Relaxed point defects in MgNi4O5 (P63/mmc)

Each is one defect in a periodic cell, named by the atoms that it adds and removes. Nearby atoms may have rearranged, and its site needn't be the most stable one. Unless it was free, the lattice is the bulk crystal's, which may come from another functional.

One Ni vacancy (Mg18Ni71O90), relaxed in r2SCAN+U:
179
Lattice="-8.8699 0 0 4.4349 -7.6815 0 0 0 24.2885" pbc="T T T"
Mg -4.435 -7.679 0.017
Mg -5.912 -5.122 0.017
Mg -2.959 -5.122 0.017
Mg 0 -5.13 0.002
Mg -7.384 -2.556 0.002
Mg -4.435 -2.561 0.016
Mg -1.486 -2.556 0.002
Mg -5.914 0 0.016
Mg -2.956 0 0.016
O -4.435 -5.975 1.205
O -1.476 -5.973 1.2
O 1.476 -5.973 1.2
O -5.916 -3.413 1.2
O -2.954 -3.413 1.2
O 0 -3.414 1.222
O -7.392 -0.857 1.2
O -4.435 -0.854 1.206
O -1.478 -0.856 1.2
Ni 0 -6.825 2.426
Ni -1.471 -4.263 2.407
Ni 1.47 -4.263 2.407
Ni -5.916 -1.709 2.426
Ni -2.954 -1.709 2.426
Ni 0 -1.716 2.407
Ni -2.979 -6.815 2.456
Ni 2.978 -6.815 2.456
Ni -4.435 -4.294 2.456
O -2.858 -5.064 3.546
O 2.857 -5.064 3.546
O -0.001 -0.115 3.545
O -1.484 -7.679 3.632
O 1.483 -7.679 3.632
O 0 -5.117 3.622
O -4.435 -2.567 3.632
O -1.474 -2.563 3.622
O 1.474 -2.563 3.622
Ni -1.541 -5.971 4.826
Ni 1.54 -5.971 4.826
Ni -5.886 -3.47 4.826
Ni -2.985 -3.47 4.827
Ni 0 -3.414 4.821
Ni -4.435 -0.854 4.832
Ni -7.426 -0.802 4.826
Ni -1.445 -0.802 4.826
O -2.89 -6.867 6.138
O 2.889 -6.867 6.138
O 0 -6.83 6.082
O -1.486 -4.272 6.07
O 1.485 -4.272 6.07
O -4.436 -4.191 6.139
O -5.913 -1.707 6.081
O -2.958 -1.707 6.081
O 0 -1.699 6.07
Ni -4.435 -5.975 7.087
Ni -1.469 -5.985 7.326
Ni 1.469 -5.985 7.326
Ni -5.91 -3.401 7.326
Ni -2.961 -3.401 7.326
Ni 0 -3.414 7.311
Ni -7.379 -0.857 7.326
Ni -4.435 -0.854 7.326
Ni -1.492 -0.857 7.326
O -4.435 -7.668 8.481
O -5.902 -5.128 8.482
O -2.968 -5.128 8.482
O 0 -5.12 8.514
O -4.435 -2.551 8.541
O -1.478 -2.561 8.514
O 1.477 -2.561 8.514
O -5.905 -0.005 8.541
O -2.965 -0.005 8.541
Ni -2.969 -6.821 9.708
Ni 0 -6.829 9.741
Ni 2.968 -6.821 9.708
Ni -4.435 -4.281 9.708
Ni -1.483 -4.27 9.727
Ni 1.483 -4.27 9.727
Ni -5.912 -1.706 9.741
Ni -2.958 -1.706 9.741
Ni 0 -1.702 9.727
O -4.435 -5.975 10.941
O -1.482 -5.972 10.945
O 1.482 -5.972 10.945
O -5.914 -3.419 10.945
O -2.957 -3.419 10.945
O 0 -3.414 10.942
O -7.396 -0.851 10.944
O -1.474 -0.851 10.944
O -4.435 -0.854 10.96
Mg -1.481 -7.68 12.138
Mg 1.481 -7.68 12.138
Mg 4.435 -7.68 12.135
Mg -2.958 -5.122 12.135
Mg 0 -5.121 12.138
Mg 2.958 -5.122 12.135
Mg -4.435 -2.563 12.138
Mg -1.478 -2.561 12.138
Mg 1.478 -2.561 12.138
O -2.957 -6.828 13.33
O 0 -6.827 13.33
O 2.957 -6.828 13.33
O -4.435 -4.268 13.33
O -1.478 -4.268 13.33
O 1.478 -4.268 13.33
O -5.915 -1.708 13.33
O -2.955 -1.708 13.33
O 0 -1.707 13.329
Ni -4.435 -5.975 14.549
Ni -1.478 -5.974 14.549
Ni 1.478 -5.974 14.549
Ni -5.914 -3.414 14.549
Ni -2.956 -3.414 14.549
Ni 0 -3.414 14.549
Ni -7.392 -0.854 14.549
Ni -4.435 -0.854 14.548
Ni -1.478 -0.854 14.549
O -2.957 -5.121 15.762
O 0 -5.121 15.762
O 2.957 -5.121 15.762
O -4.435 -2.561 15.762
O -1.478 -2.561 15.762
O 1.478 -2.561 15.762
O -5.913 0 15.762
O -2.957 0 15.762
O 0 0 15.762
Ni -2.957 -6.828 16.968
Ni 0 -6.828 16.968
Ni 2.956 -6.828 16.968
Ni -4.435 -4.267 16.968
Ni -1.478 -4.268 16.968
Ni 1.478 -4.268 16.968
Ni -5.913 -1.707 16.968
Ni -2.957 -1.707 16.968
Ni 0 -1.707 16.968
O -4.435 -5.975 18.219
O -1.478 -5.975 18.219
O 1.478 -5.975 18.219
O -5.913 -3.414 18.219
O -2.957 -3.414 18.219
O 0 -3.414 18.219
O -7.392 -0.854 18.219
O -4.435 -0.854 18.219
O -1.478 -0.854 18.219
Ni -2.957 -6.828 19.469
Ni 0 -6.828 19.469
Ni 2.957 -6.828 19.469
Ni -4.435 -4.268 19.469
Ni -1.478 -4.268 19.469
Ni 1.478 -4.268 19.469
Ni -5.913 -1.707 19.469
Ni -2.957 -1.707 19.469
Ni 0 -1.707 19.469
O -2.957 -5.121 20.676
O 0 -5.121 20.676
O 2.956 -5.121 20.676
O -4.435 -2.561 20.675
O -1.479 -2.56 20.676
O 1.479 -2.56 20.676
O -5.914 0 20.675
O -2.956 0 20.675
O 0 0 20.676
Ni -4.435 -5.975 21.89
Ni -1.479 -5.975 21.888
Ni 1.479 -5.975 21.888
Ni -5.912 -3.415 21.888
Ni -2.958 -3.415 21.888
Ni 0 -3.414 21.887
Ni -7.392 -0.852 21.888
Ni -4.435 -0.854 21.887
Ni -1.479 -0.852 21.888
O -2.957 -6.828 23.108
O 0 -6.83 23.105
O 2.957 -6.828 23.108
O -4.435 -4.268 23.108
O -1.477 -4.267 23.11
O 1.476 -4.267 23.11
O -5.911 -1.706 23.106
O -2.959 -1.706 23.105
O 0 -1.709 23.11
